Relaxed structures from a DFT study of these cases:
- (1,3-cyclohexadiene)(p-cymene)ruthenium adsorbed on a full inhibitor layer of acetic acid (bound by AcOH → C2H3O2* + ½ H2; 7.6 per nm²) on bare Ru(0001)
- the reaction [C2H3O2]* + Ru(cymene)(chd) → [C2H3O2]Ru(cymene)* + chd (Ru(cymene)(chd) = (1,3-cyclohexadiene)(p-cymene)ruthenium) at a full inhibitor layer of acetic acid (bound by AcOH → C2H3O2* + ½ H2; 7.6 per nm²) on bare Ru(0001)
- the reaction Ru(cymene)(chd) → C16H21Ru* + H* (by C-H scission; Ru(cymene)(chd) = (1,3-cyclohexadiene)(p-cymene)ruthenium) at a full inhibitor layer of acetic acid (bound by AcOH → C2H3O2* + ½ H2; 7.6 per nm²) on bare Ru(0001)
- the reaction Ru(cymene)(chd) → Ru(cymene)* + chd* (Ru(cymene)(chd) = (1,3-cyclohexadiene)(p-cymene)ruthenium) at a full inhibitor layer of acetic acid (bound by AcOH → C2H3O2* + ½ H2; 7.6 per nm²) on bare Ru(0001)
- (1,3-cyclohexadiene)(p-cymene)ruthenium adsorbed on a full inhibitor layer of acetic acid (bound by AcOH → C2H3O2* + ½ H2; 7.6 per nm²), less one molecule per cell, on bare Ru(0001)
- the reaction Ru(cymene)(chd) → C16H21Ru* + H* (by C-H scission; Ru(cymene)(chd) = (1,3-cyclohexadiene)(p-cymene)ruthenium) at a full inhibitor layer of acetic acid (bound by AcOH → C2H3O2* + ½ H2; 7.6 per nm²), less one molecule per cell, on bare Ru(0001)
- the reaction [C2H3O2]* + Ru(cymene)(chd) → [C2H3O2]Ru(cymene)* + chd (Ru(cymene)(chd) = (1,3-cyclohexadiene)(p-cymene)ruthenium) at a full inhibitor layer of acetic acid (bound by AcOH → C2H3O2* + ½ H2; 7.6 per nm²), less one molecule per cell, on bare Ru(0001)
- the reaction Ru(cymene)(chd) → Ru(cymene)* + chd* (Ru(cymene)(chd) = (1,3-cyclohexadiene)(p-cymene)ruthenium) at a full inhibitor layer of acetic acid (bound by AcOH → C2H3O2* + ½ H2; 7.6 per nm²), less one molecule per cell, on bare Ru(0001)

They can include metastable forms and reference structures, such as a clean host or a free molecule. Learned potentials proposed many of the starting structures, and made any amorphous part.

A slab (C40H58O24Ru101), relaxed in r2SCAN+rVV10 with the first 50 atoms held:
223
Lattice="13.485 0 0 -6.7425 11.6784 0 0 0 32.5" pbc="T T F"
Ru 0 1.557 6
Ru 2.697 1.557 6
Ru 5.394 1.557 6
Ru 8.091 1.557 6
Ru 10.788 1.557 6
Ru -1.349 3.893 6
Ru 1.348 3.893 6
Ru 4.045 3.893 6
Ru 6.742 3.893 6
Ru 9.439 3.893 6
Ru -2.697 6.229 6
Ru 0 6.229 6
Ru 2.697 6.229 6
Ru 5.394 6.229 6
Ru 8.091 6.229 6
Ru -4.046 8.564 6
Ru -1.349 8.564 6
Ru 1.348 8.564 6
Ru 4.045 8.564 6
Ru 6.742 8.564 6
Ru -5.394 10.9 6
Ru -2.697 10.9 6
Ru 0 10.9 6
Ru 2.697 10.9 6
Ru 5.394 10.9 6
Ru 1.348 0.779 8.126
Ru 4.045 0.779 8.126
Ru 6.742 0.779 8.126
Ru 9.439 0.779 8.126
Ru 12.136 0.779 8.126
Ru 0 3.114 8.126
Ru 2.697 3.114 8.126
Ru 5.394 3.114 8.126
Ru 8.091 3.114 8.126
Ru 10.788 3.114 8.126
Ru -1.349 5.45 8.126
Ru 1.348 5.45 8.126
Ru 4.045 5.45 8.126
Ru 6.742 5.45 8.126
Ru 9.439 5.45 8.126
Ru -2.697 7.786 8.126
Ru 0 7.786 8.126
Ru 2.697 7.786 8.126
Ru 5.394 7.786 8.126
Ru 8.091 7.786 8.126
Ru -4.046 10.121 8.126
Ru -1.349 10.121 8.126
Ru 1.348 10.121 8.126
Ru 4.045 10.121 8.126
Ru 6.742 10.121 8.126
Ru 0.004 1.562 10.249
Ru 4.05 3.887 10.246
Ru 2.687 6.224 10.24
Ru 5.389 6.223 10.245
Ru 1.349 8.566 10.25
Ru 4.044 8.569 10.241
Ru 6.748 8.566 10.249
Ru 5.399 10.908 10.249
Ru 2.701 1.552 10.255
Ru 5.4 1.554 10.259
Ru 8.09 1.556 10.257
Ru 10.792 1.562 10.261
Ru -1.348 3.892 10.257
Ru 1.351 3.896 10.253
Ru 6.748 3.894 10.261
Ru 9.442 3.887 10.268
Ru -2.704 6.229 10.252
Ru -0.004 6.23 10.252
Ru 8.092 6.222 10.254
Ru -4.044 8.558 10.254
Ru -1.35 8.567 10.258
Ru -5.402 10.896 10.259
Ru -2.695 10.898 10.261
Ru -0.005 10.898 10.26
Ru 2.696 10.904 10.256
Ru 5.392 7.781 12.232
Ru 1.354 0.75 12.287
Ru 4.075 0.792 12.298
Ru 6.776 0.75 12.302
Ru 9.485 0.795 12.305
Ru 12.143 0.779 12.291
Ru 0.038 3.113 12.296
Ru 2.68 3.118 12.288
Ru 5.395 3.09 12.293
Ru 8.098 3.123 12.303
Ru 10.823 3.14 12.311
Ru -1.37 5.446 12.284
Ru 4.037 5.444 12.265
Ru 9.399 5.442 12.308
Ru 1.335 5.481 12.293
Ru 6.684 5.471 12.304
Ru -2.694 7.795 12.297
Ru 0.023 7.774 12.288
Ru 2.733 7.801 12.274
Ru 8.081 7.786 12.283
Ru -4.064 10.144 12.299
Ru -1.367 10.094 12.31
Ru 1.338 10.133 12.294
Ru 4.045 10.103 12.277
Ru 6.725 10.078 12.301
O 1.404 0.578 14.347
O 12.017 0.753 14.338
O -1.451 5.338 14.338
O 4.103 5.45 14.307
O 0.183 7.642 14.343
O 3.007 7.92 14.347
O 7.94 7.856 14.336
O -2.632 7.952 14.348
O 4.023 9.912 14.345
O 6.962 0.569 14.362
O 9.772 0.846 14.373
O 4.231 0.94 14.368
O 5.342 2.888 14.358
O 0.266 3.101 14.36
O 2.508 3.142 14.353
O 8.131 3.307 14.357
O 11.014 3.345 14.401
O 9.14 5.317 14.372
O 6.336 5.601 14.411
O 1.299 5.699 14.362
O 6.653 9.698 14.383
O -1.481 9.884 14.376
O 1.285 10.276 14.366
O -4.164 10.353 14.385
C 10.906 0.821 14.928
C 4.852 1.88 14.933
C 1.389 3.109 14.931
C -1.936 4.349 14.945
C 8.563 4.342 14.932
C 5.192 5.476 14.934
C 0.801 6.71 14.923
C 7.263 8.733 14.929
C -2.08 8.922 14.934
C 3.557 8.899 14.924
C -4.739 11.326 14.944
C 0.794 11.286 14.939
C 10.945 0.86 16.429
C 5.031 1.791 16.423
C 1.394 3.115 16.433
C -1.869 4.418 16.444
C 8.391 4.384 16.424
C 5.075 5.351 16.425
C 0.942 6.831 16.415
C 7.137 8.572 16.417
C 3.696 8.826 16.417
C -2.118 8.91 16.436
C 0.885 11.334 16.437
C -4.728 11.397 16.445
H 6.371 7.82 16.61
H 2.748 0.467 16.743
H 4.982 0.753 16.743
H 5.996 2.217 16.692
H 7.352 4.165 16.658
H 5.197 4.299 16.68
H -0.824 4.484 16.737
H 4.082 5.659 16.746
H 3.877 7.803 16.741
H 0.978 7.884 16.683
H 1.036 0.042 16.798
H 7.572 0.682 16.788
H 11.886 1.297 16.759
H 10.096 1.422 16.814
H 0.508 2.615 16.82
H 2.29 2.636 16.813
H 1.396 4.154 16.769
H -2.371 5.329 16.773
H 8.67 5.358 16.821
H 1.848 6.331 16.752
H 8.077 8.203 16.827
H -2.96 8.313 16.783
H -1.195 8.456 16.801
H 4.502 9.47 16.757
H -2.182 9.927 16.82
H 1.818 10.884 16.765
H 4.143 11.517 16.809
H 4.249 2.359 16.93
H 11.168 3.548 16.913
H 9.002 3.605 16.881
H 5.843 5.915 16.947
H 0.076 6.38 16.903
H 2.765 9.149 16.882
H 6.835 9.499 16.898
H -4.453 10.443 16.884
H 0.054 10.762 16.858
H 7.304 6.549 18.375
H 1.184 8.983 18.824
C 7.098 6.659 19.448
H 8.174 8.564 19.441
H 4.699 5.249 19.483
C 4.551 6.321 19.52
H 6.658 4.519 19.593
H 2.397 6.108 19.588
C 3.224 6.81 19.581
C 5.68 7.185 19.571
C 2.965 8.199 19.734
C 5.395 8.582 19.682
C 4.077 9.083 19.728
C 1.564 8.722 19.818
H 6.212 9.284 19.78
H 3.914 10.149 19.843
H 9.131 7.179 19.949
H 8.313 4.958 19.986
C 8.138 7.629 20.004
C 7.273 5.279 20.079
H 0.892 7.976 20.243
H 1.518 9.62 20.435
H 7.922 7.866 21.049
H 7.007 5.308 21.138
Ru 4.368 7.556 21.336
H 3.7 5.136 22.638
C 4.202 6.067 22.894
H 5.997 9.255 22.91
C 5.461 8.316 23.041
H 2.268 7.139 23.201
H 7.221 7.116 23.236
C 3.351 7.189 23.165
H 6.088 5.109 23.253
C 4.048 8.426 23.253
H 3.524 9.37 23.357
C 5.48 5.902 23.696
C 6.253 7.225 23.734
H 5.236 5.564 24.712
H 6.475 7.521 24.768

A slab (C40H58O24Ru101), relaxed in r2SCAN+rVV10 with the first 50 atoms held:
223
Lattice="13.485 0 0 -6.7425 11.6784 0 0 0 32.5" pbc="T T F"
Ru 0 1.557 6
Ru 2.697 1.557 6
Ru 5.394 1.557 6
Ru 8.091 1.557 6
Ru 10.788 1.557 6
Ru -1.349 3.893 6
Ru 1.348 3.893 6
Ru 4.045 3.893 6
Ru 6.742 3.893 6
Ru 9.439 3.893 6
Ru -2.697 6.229 6
Ru 0 6.229 6
Ru 2.697 6.229 6
Ru 5.394 6.229 6
Ru 8.091 6.229 6
Ru -4.046 8.564 6
Ru -1.349 8.564 6
Ru 1.348 8.564 6
Ru 4.045 8.564 6
Ru 6.742 8.564 6
Ru -5.394 10.9 6
Ru -2.697 10.9 6
Ru 0 10.9 6
Ru 2.697 10.9 6
Ru 5.394 10.9 6
Ru 1.348 0.779 8.126
Ru 4.045 0.779 8.126
Ru 6.742 0.779 8.126
Ru 9.439 0.779 8.126
Ru 12.136 0.779 8.126
Ru 0 3.114 8.126
Ru 2.697 3.114 8.126
Ru 5.394 3.114 8.126
Ru 8.091 3.114 8.126
Ru 10.788 3.114 8.126
Ru -1.349 5.45 8.126
Ru 1.348 5.45 8.126
Ru 4.045 5.45 8.126
Ru 6.742 5.45 8.126
Ru 9.439 5.45 8.126
Ru -2.697 7.786 8.126
Ru 0 7.786 8.126
Ru 2.697 7.786 8.126
Ru 5.394 7.786 8.126
Ru 8.091 7.786 8.126
Ru -4.046 10.121 8.126
Ru -1.349 10.121 8.126
Ru 1.348 10.121 8.126
Ru 4.045 10.121 8.126
Ru 6.742 10.121 8.126
Ru 0.004 1.562 10.249
Ru 4.049 3.888 10.249
Ru 2.688 6.223 10.242
Ru 5.388 6.223 10.248
Ru 1.349 8.566 10.25
Ru 4.045 8.569 10.24
Ru 5.401 10.908 10.249
Ru 2.701 1.552 10.256
Ru 5.399 1.556 10.259
Ru 8.089 1.557 10.254
Ru 10.793 1.562 10.259
Ru -1.348 3.893 10.257
Ru 1.351 3.896 10.254
Ru 6.747 3.894 10.261
Ru 9.442 3.888 10.267
Ru -2.705 6.23 10.252
Ru -0.003 6.231 10.252
Ru 8.091 6.221 10.254
Ru -4.044 8.559 10.254
Ru -1.35 8.567 10.257
Ru 6.748 8.566 10.25
Ru -5.402 10.895 10.26
Ru -2.696 10.898 10.26
Ru -0.005 10.898 10.259
Ru 2.695 10.904 10.253
Ru 5.392 7.782 12.234
Ru 1.352 0.749 12.288
Ru 4.073 0.792 12.297
Ru 6.775 0.751 12.3
Ru 9.483 0.796 12.298
Ru 12.142 0.779 12.29
Ru 0.038 3.114 12.295
Ru 2.679 3.119 12.291
Ru 5.395 3.09 12.296
Ru 8.098 3.122 12.301
Ru 10.824 3.14 12.31
Ru -1.369 5.447 12.284
Ru 4.038 5.445 12.273
Ru 9.4 5.441 12.308
Ru 1.336 5.481 12.295
Ru 6.684 5.472 12.306
Ru -2.693 7.796 12.298
Ru 0.024 7.774 12.287
Ru 2.733 7.803 12.275
Ru 8.083 7.784 12.28
Ru -4.064 10.144 12.3
Ru -1.367 10.095 12.308
Ru 1.337 10.135 12.293
Ru 4.045 10.105 12.273
Ru 6.725 10.074 12.306
O 1.396 0.574 14.347
O 12.007 0.756 14.337
O -1.448 5.338 14.338
O 4.112 5.457 14.325
O 0.187 7.646 14.343
O 7.961 7.844 14.33
O 3.011 7.93 14.348
O 4.019 9.926 14.335
O 6.956 0.571 14.358
O 4.227 0.939 14.366
O 9.761 0.851 14.358
O 5.34 2.887 14.361
O 0.263 3.1 14.358
O 2.504 3.14 14.359
O 8.131 3.302 14.352
O 11.015 3.345 14.401
O 9.142 5.311 14.373
O 6.345 5.603 14.418
O 1.304 5.703 14.365
O -2.627 7.953 14.35
O 6.653 9.669 14.396
O -1.48 9.888 14.373
O 1.283 10.28 14.364
O -4.167 10.351 14.387
C 10.893 0.825 14.919
C 4.846 1.879 14.934
C 1.384 3.104 14.933
C -1.928 4.346 14.945
C 8.56 4.338 14.929
C 5.203 5.485 14.947
C 0.809 6.716 14.924
C 7.278 8.708 14.933
C -2.072 8.923 14.933
C 3.563 8.911 14.92
C -4.745 11.324 14.945
C 0.788 11.288 14.937
C 10.914 0.863 16.417
C 5.017 1.788 16.424
C 1.379 3.102 16.435
C -1.851 4.411 16.443
C 8.381 4.378 16.42
C 5.099 5.359 16.443
C 0.953 6.844 16.414
C 7.172 8.534 16.423
C 3.731 8.842 16.408
C -2.093 8.913 16.435
C 0.868 11.335 16.434
C -4.738 11.395 16.446
H 6.41 7.778 16.619
H 2.736 0.464 16.748
H 4.954 0.75 16.744
H 5.985 2.202 16.7
H 7.373 4.048 16.658
H 5.152 4.299 16.683
H -0.811 4.544 16.729
H 3.899 7.816 16.725
H 1.042 7.897 16.675
H 4.56 9.471 16.718
H 1.024 0.042 16.796
H 7.63 0.689 16.778
H 11.879 1.23 16.763
H 10.101 1.489 16.786
H 0.494 2.592 16.812
H 2.277 2.628 16.819
H 1.37 4.138 16.778
H -2.411 5.285 16.782
H 8.556 5.38 16.805
H 4.131 5.727 16.779
H 1.83 6.3 16.761
H 8.118 8.165 16.818
H -2.879 8.252 16.796
H -1.129 8.545 16.79
H -2.235 9.925 16.813
H -0.01 10.836 16.85
H 1.755 10.815 16.782
H 4.02 11.531 16.799
H 4.239 2.364 16.927
H 11.246 3.51 16.909
H 9.076 3.678 16.885
H 0.061 6.443 16.9
H 2.827 9.189 16.907
H 6.876 9.457 16.912
H -4.469 10.441 16.888
H 5.913 5.864 16.958
H 5.981 11.019 18.144
H 0.334 7.771 19.075
H 11.798 1.356 19.222
C 5.842 10.987 19.236
H 10.002 0.321 19.357
H 7.22 9.289 19.382
C 4.536 10.253 19.473
C 3.291 10.923 19.457
H 0.035 1.228 19.551
C 12.552 0.754 19.73
C 4.495 8.834 19.678
C 2.068 10.228 19.655
H 1.141 10.79 19.699
H -5.533 10.861 19.666
C 3.277 8.131 19.82
H 5.42 8.278 19.751
C 2.039 8.822 19.846
C 7.05 10.268 19.833
H 3.296 7.059 19.985
C 0.743 8.096 20.037
H 0.002 8.739 20.513
H 0.878 7.209 20.658
H 12.345 0.781 20.803
H 6.918 10.134 20.909
Ru 3.413 9.769 21.342
H 8.762 0.193 22.609
H 5.67 8.879 22.812
C 2.847 11.205 22.85
H 11.051 1.086 22.865
C 4.843 9.571 22.959
H 6.092 11.309 22.992
C 3.588 8.976 23.311
C 2.487 9.878 23.253
H 1.466 9.543 23.398
C 10.793 0.21 23.467
H 3.451 7.918 23.503
C 5.233 10.915 23.542
H 10.536 0.592 24.464
H 5.569 10.788 24.58

A slab (C24H36O24Ru100), relaxed in r2SCAN+rVV10 with the first 50 atoms held:
184
Lattice="13.485 0 0 -6.7425 11.6784 0 0 0 25" pbc="T T F"
Ru 0 1.557 6
Ru 2.697 1.557 6
Ru 5.394 1.557 6
Ru 8.091 1.557 6
Ru 10.788 1.557 6
Ru -1.349 3.893 6
Ru 1.348 3.893 6
Ru 4.045 3.893 6
Ru 6.742 3.893 6
Ru 9.439 3.893 6
Ru -2.697 6.229 6
Ru 0 6.229 6
Ru 2.697 6.229 6
Ru 5.394 6.229 6
Ru 8.091 6.229 6
Ru -4.046 8.564 6
Ru -1.349 8.564 6
Ru 1.348 8.564 6
Ru 4.045 8.564 6
Ru 6.742 8.564 6
Ru -5.394 10.9 6
Ru -2.697 10.9 6
Ru 0 10.9 6
Ru 2.697 10.9 6
Ru 5.394 10.9 6
Ru 1.348 0.779 8.126
Ru 4.045 0.779 8.126
Ru 6.742 0.779 8.126
Ru 9.439 0.779 8.126
Ru 12.136 0.779 8.126
Ru 0 3.114 8.126
Ru 2.697 3.114 8.126
Ru 5.394 3.114 8.126
Ru 8.091 3.114 8.126
Ru 10.788 3.114 8.126
Ru -1.349 5.45 8.126
Ru 1.348 5.45 8.126
Ru 4.045 5.45 8.126
Ru 6.742 5.45 8.126
Ru 9.439 5.45 8.126
Ru -2.697 7.786 8.126
Ru 0 7.786 8.126
Ru 2.697 7.786 8.126
Ru 5.394 7.786 8.126
Ru 8.091 7.786 8.126
Ru -4.046 10.121 8.126
Ru -1.349 10.121 8.126
Ru 1.348 10.121 8.126
Ru 4.045 10.121 8.126
Ru 6.742 10.121 8.126
Ru 0.006 1.564 10.247
Ru 4.049 3.89 10.246
Ru 2.687 6.224 10.245
Ru 4.044 8.563 10.248
Ru 6.75 8.564 10.224
Ru 5.398 10.909 10.248
Ru 2.703 1.552 10.26
Ru 5.397 1.552 10.259
Ru 8.093 1.553 10.255
Ru 10.79 1.56 10.26
Ru -1.348 3.893 10.258
Ru 1.35 3.897 10.253
Ru 6.748 3.892 10.252
Ru 9.442 3.892 10.266
Ru -2.704 6.228 10.257
Ru -0.004 6.229 10.253
Ru 5.386 6.225 10.252
Ru 8.096 6.225 10.264
Ru -4.041 8.553 10.259
Ru -1.354 8.565 10.258
Ru 1.35 8.567 10.252
Ru -5.399 10.903 10.254
Ru -2.696 10.9 10.262
Ru -0.004 10.896 10.26
Ru 2.695 10.905 10.258
Ru 5.426 7.803 12.244
Ru 1.353 0.747 12.292
Ru 4.072 0.792 12.315
Ru 6.775 0.751 12.296
Ru 9.489 0.791 12.317
Ru 12.143 0.776 12.281
Ru 0.038 3.112 12.295
Ru 2.679 3.124 12.287
Ru 5.394 3.091 12.284
Ru 8.098 3.116 12.288
Ru 10.821 3.137 12.308
Ru -1.371 5.444 12.288
Ru 4.039 5.445 12.274
Ru 9.396 5.444 12.324
Ru 1.334 5.481 12.298
Ru 6.688 5.458 12.301
Ru -2.701 7.791 12.306
Ru 0.022 7.774 12.286
Ru 2.731 7.801 12.284
Ru 8.057 7.805 12.277
Ru -4.073 10.139 12.296
Ru -1.373 10.094 12.306
Ru 1.337 10.135 12.299
Ru 4.047 10.098 12.279
Ru 6.731 10.073 12.265
O 6.905 8.602 13.956
O 6.936 0.576 14.349
O 12.036 0.728 14.312
O 5.331 2.922 14.328
O 2.503 3.146 14.349
O 8.135 3.245 14.326
O -1.459 5.324 14.342
O 4.127 5.487 14.323
O 0.161 7.638 14.338
O 4.061 9.88 14.34
O 1.372 0.539 14.355
O 9.792 0.811 14.393
O 4.219 0.972 14.406
O 0.264 3.084 14.357
O 11.023 3.321 14.396
O 9.129 5.261 14.406
O 6.363 5.573 14.396
O 1.285 5.699 14.368
O 2.959 7.937 14.354
O -2.623 7.952 14.365
O -1.501 9.898 14.368
O -4.265 10.275 14.384
O 1.258 10.282 14.375
C 10.936 0.758 14.929
C 4.807 1.951 14.94
C 1.386 3.079 14.93
C -1.926 4.322 14.945
C 8.581 4.251 14.937
C 5.219 5.557 14.938
C 0.761 6.698 14.927
C -2.057 8.923 14.943
C 3.517 8.911 14.933
C 0.709 11.266 14.939
C -4.81 11.263 14.957
C 7.066 8.739 15.284
H -4.502 7.839 15.443
H 7.655 6.744 15.658
C 7.996 7.749 15.9
O 6.489 9.607 15.904
C 11.046 0.708 16.422
C 4.933 2.019 16.435
C 1.402 3.018 16.429
C 8.449 4.18 16.432
C -1.839 4.372 16.443
C 5.133 5.702 16.432
C 0.826 6.797 16.423
C -2.036 8.922 16.443
C 3.565 8.907 16.433
C 0.634 11.283 16.437
C -4.796 11.313 16.455
H 11.828 1.398 16.739
H 5.988 2.145 16.678
H 7.421 3.913 16.666
H -0.792 4.46 16.724
H 5.425 6.719 16.707
H 1 7.833 16.704
H -0.411 11.362 16.73
H 4.629 11.384 16.699
H 1.033 0.101 16.815
H 2.802 0.235 16.763
H 7.902 0.484 16.811
H 2.261 2.449 16.771
H 0.485 2.567 16.802
H 4.395 2.896 16.796
H 9.079 3.367 16.793
H 1.489 4.034 16.818
H -2.36 5.263 16.795
H 4.112 5.522 16.76
H 1.618 6.165 16.82
H -0.133 6.491 16.842
H 3.231 7.954 16.829
H -2.565 8.059 16.84
H -1 8.906 16.778
H 4.581 9.125 16.755
H 2.921 9.704 16.802
H -2.491 9.842 16.81
H 10.102 0.948 16.908
H 4.554 1.124 16.922
H 11.223 3.485 16.904
H 5.817 5.021 16.933
H 8.724 5.111 16.919
H -4.704 10.316 16.876
H 1.06 10.38 16.866
H 8.042 7.903 16.979

A slab (C34H50O24Ru101), relaxed in r2SCAN+rVV10 with the first 50 atoms held:
209
Lattice="13.485 0 0 -6.7425 11.6784 0 0 0 32.5" pbc="T T F"
Ru 0 1.557 6
Ru 2.697 1.557 6
Ru 5.394 1.557 6
Ru 8.091 1.557 6
Ru 10.788 1.557 6
Ru -1.349 3.893 6
Ru 1.348 3.893 6
Ru 4.045 3.893 6
Ru 6.742 3.893 6
Ru 9.439 3.893 6
Ru -2.697 6.229 6
Ru 0 6.229 6
Ru 2.697 6.229 6
Ru 5.394 6.229 6
Ru 8.091 6.229 6
Ru -4.046 8.564 6
Ru -1.349 8.564 6
Ru 1.348 8.564 6
Ru 4.045 8.564 6
Ru 6.742 8.564 6
Ru -5.394 10.9 6
Ru -2.697 10.9 6
Ru 0 10.9 6
Ru 2.697 10.9 6
Ru 5.394 10.9 6
Ru 1.348 0.779 8.126
Ru 4.045 0.779 8.126
Ru 6.742 0.779 8.126
Ru 9.439 0.779 8.126
Ru 12.136 0.779 8.126
Ru 0 3.114 8.126
Ru 2.697 3.114 8.126
Ru 5.394 3.114 8.126
Ru 8.091 3.114 8.126
Ru 10.788 3.114 8.126
Ru -1.349 5.45 8.126
Ru 1.348 5.45 8.126
Ru 4.045 5.45 8.126
Ru 6.742 5.45 8.126
Ru 9.439 5.45 8.126
Ru -2.697 7.786 8.126
Ru 0 7.786 8.126
Ru 2.697 7.786 8.126
Ru 5.394 7.786 8.126
Ru 8.091 7.786 8.126
Ru -4.046 10.121 8.126
Ru -1.349 10.121 8.126
Ru 1.348 10.121 8.126
Ru 4.045 10.121 8.126
Ru 6.742 10.121 8.126
Ru 0.006 1.565 10.247
Ru 4.049 3.889 10.246
Ru 2.687 6.224 10.246
Ru 5.386 6.222 10.249
Ru 4.043 8.564 10.245
Ru 6.75 8.562 10.223
Ru 5.397 10.91 10.246
Ru 2.704 1.552 10.259
Ru 5.399 1.552 10.261
Ru 8.093 1.553 10.257
Ru 10.79 1.561 10.262
Ru -1.348 3.893 10.259
Ru 1.35 3.897 10.254
Ru 6.748 3.893 10.254
Ru 9.442 3.891 10.267
Ru -2.705 6.228 10.26
Ru -0.004 6.229 10.254
Ru 8.096 6.222 10.263
Ru -4.039 8.554 10.26
Ru -1.353 8.565 10.259
Ru 1.349 8.567 10.253
Ru -5.397 10.902 10.254
Ru -2.697 10.899 10.264
Ru -0.004 10.897 10.26
Ru 2.696 10.905 10.259
Ru 5.416 7.797 12.232
Ru 1.355 0.748 12.288
Ru 4.074 0.793 12.317
Ru 6.777 0.751 12.299
Ru 9.491 0.79 12.321
Ru 12.144 0.778 12.281
Ru 0.038 3.113 12.297
Ru 2.679 3.124 12.288
Ru 5.394 3.092 12.287
Ru 8.098 3.116 12.29
Ru 10.822 3.137 12.311
Ru -1.371 5.443 12.289
Ru 4.039 5.444 12.275
Ru 9.395 5.443 12.325
Ru 1.334 5.482 12.299
Ru 6.689 5.462 12.303
Ru -2.699 7.792 12.309
Ru 0.021 7.775 12.288
Ru 2.731 7.803 12.284
Ru 8.059 7.8 12.269
Ru -4.074 10.137 12.3
Ru -1.372 10.095 12.306
Ru 1.339 10.135 12.299
Ru 4.052 10.098 12.276
Ru 6.731 10.076 12.256
O 6.939 8.579 13.992
O 12.047 0.72 14.315
O 5.335 2.926 14.332
O 8.132 3.245 14.329
O -1.462 5.324 14.343
O 4.126 5.488 14.326
O 0.162 7.641 14.341
O 4.1 9.868 14.336
O 1.377 0.552 14.352
O 6.942 0.571 14.352
O 9.804 0.799 14.402
O 4.224 0.975 14.411
O 0.265 3.09 14.36
O 2.504 3.15 14.352
O 11.02 3.32 14.399
O 9.126 5.261 14.413
O 6.36 5.613 14.409
O 1.287 5.703 14.368
O 2.964 7.944 14.356
O -2.626 7.961 14.376
O -1.501 9.905 14.367
O -4.275 10.278 14.408
O 1.266 10.279 14.374
C 10.948 0.737 14.936
C 4.816 1.953 14.944
C 1.388 3.091 14.933
C 8.578 4.25 14.942
C -1.936 4.325 14.948
C 5.212 5.584 14.946
C 0.764 6.701 14.929
C -2.067 8.94 14.949
C 3.53 8.913 14.935
C 0.717 11.262 14.941
C -4.804 11.284 14.961
C 7.133 8.696 15.264
H 9.015 7.707 15.386
H 7.631 6.724 15.804
C 8.057 7.72 15.91
O 6.549 9.575 15.924
C 11.066 0.675 16.429
C 4.955 2.016 16.439
C 1.399 3.048 16.434
C 8.439 4.176 16.437
C -1.862 4.385 16.446
C 5.114 5.744 16.439
C 0.833 6.795 16.425
C 3.565 8.926 16.432
C -2.058 8.962 16.449
C 0.644 11.274 16.439
C -4.789 11.38 16.459
H 6.012 2.137 16.672
H 7.391 3.992 16.667
H -0.814 4.402 16.738
H 5.392 6.765 16.719
H 0.965 7.836 16.714
H -0.403 11.331 16.732
H 4.8 11.41 16.701
H 1.016 0.134 16.808
H 2.768 0.356 16.766
H 7.891 0.486 16.816
H 11.731 1.475 16.756
H 0.508 2.547 16.806
H 2.291 2.541 16.791
H 4.426 2.895 16.809
H 8.999 3.309 16.791
H 1.418 4.073 16.809
H -2.321 5.315 16.784
H 4.091 5.556 16.759
H 1.655 6.196 16.812
H -0.108 6.442 16.849
H 3.142 8.015 16.839
H -1.039 8.785 16.792
H 4.588 9.056 16.783
H 3.004 9.788 16.791
H -2.358 9.95 16.798
H 10.1 0.764 16.92
H 4.578 1.12 16.928
H 11.135 3.536 16.912
H 8.786 5.076 16.937
H -2.717 8.202 16.863
H -4.587 10.393 16.928
H 1.089 10.379 16.865
H 5.797 5.072 16.954
H 8.246 7.917 16.991
Ru 7.283 9.465 17.947
H 13.159 0.206 19.091
H 3.724 7.271 19.134
H -3.227 9.986 19.143
H 6.377 7.134 19.248
C 6.394 10.812 19.284
C 6.373 8.218 19.357
H 2.022 0.294 19.582
C 5.068 8.855 19.638
C 5.091 10.201 19.595
C -5.874 10.237 19.845
H 4.211 10.811 19.78
C 3.874 8.012 19.928
C 7.584 8.823 19.9
H 2.966 8.611 20.014
C -3.358 10.42 20.137
H 8.435 8.234 20.221
C -4.714 11.106 20.259
H -2.549 11.131 20.319
H 4.005 7.446 20.856
H -3.257 9.616 20.871
C -4.94 11.626 21.683
H 0.844 0.464 21.765
H 2.594 0.639 21.977
H -4.947 10.794 22.391
